Relaxed crystal structures

Cu2InO4 (I41/a), relaxed in r2SCAN:
{"group": "I4_1/a", "origin": 2, "cell": {"a": 5.503, "c": 9.534}, "sites": [["Cu", "8c", 0, 0, 0], ["In", "4b", 0, 0.25, 0.625], ["O", "16f", 0.1556, 0.0484, 0.8257]]}

Nb12InSn3 (Pmmm), relaxed in r2SCAN:
{"group": "Pmmm", "cell": {"a": 5.307, "b": 5.302, "c": 10.615}, "sites": [["Nb", "2i", 0.2488, 0, 0], ["Nb", "2j", 0.2485, 0, 0.5], ["Nb", "2r", 0, 0.5, 0.1247], ["Nb", "2r", 0, 0.5, 0.374], ["Nb", "4v", 0.5, 0.2489, 0.2506], ["In", "1f", 0.5, 0.5, 0], ["Sn", "1h", 0.5, 0.5, 0.5], ["Sn", "2q", 0, 0, 0.2502]]}

Nb12InSn3 (Pmmm), relaxed in PBEsol:
{"group": "Pmmm", "cell": {"a": 5.24, "b": 5.29, "c": 10.496}, "sites": [["Nb", "2i", 0.2518, 0, 0], ["Nb", "2j", 0.2529, 0, 0.5], ["Nb", "2r", 0, 0.5, 0.1273], ["Nb", "2r", 0, 0.5, 0.3715], ["Nb", "4v", 0.5, 0.2489, 0.2507], ["In", "1f", 0.5, 0.5, 0], ["Sn", "1h", 0.5, 0.5, 0.5], ["Sn", "2q", 0, 0, 0.2502]]}

La2In3Sn3 (P4mm), relaxed in r2SCAN:
{"group": "P4mm", "cell": {"a": 4.72, "c": 9.881}, "sites": [["La", "1a", 0, 0, 0], ["La", "1a", 0, 0, 0.5207], ["In", "1b", 0.5, 0.5, -0.0028], ["In", "2c", 0.5, 0, 0.2517], ["Sn", "1b", 0.5, 0.5, 0.4754], ["Sn", "2c", 0.5, 0, 0.7603]]}
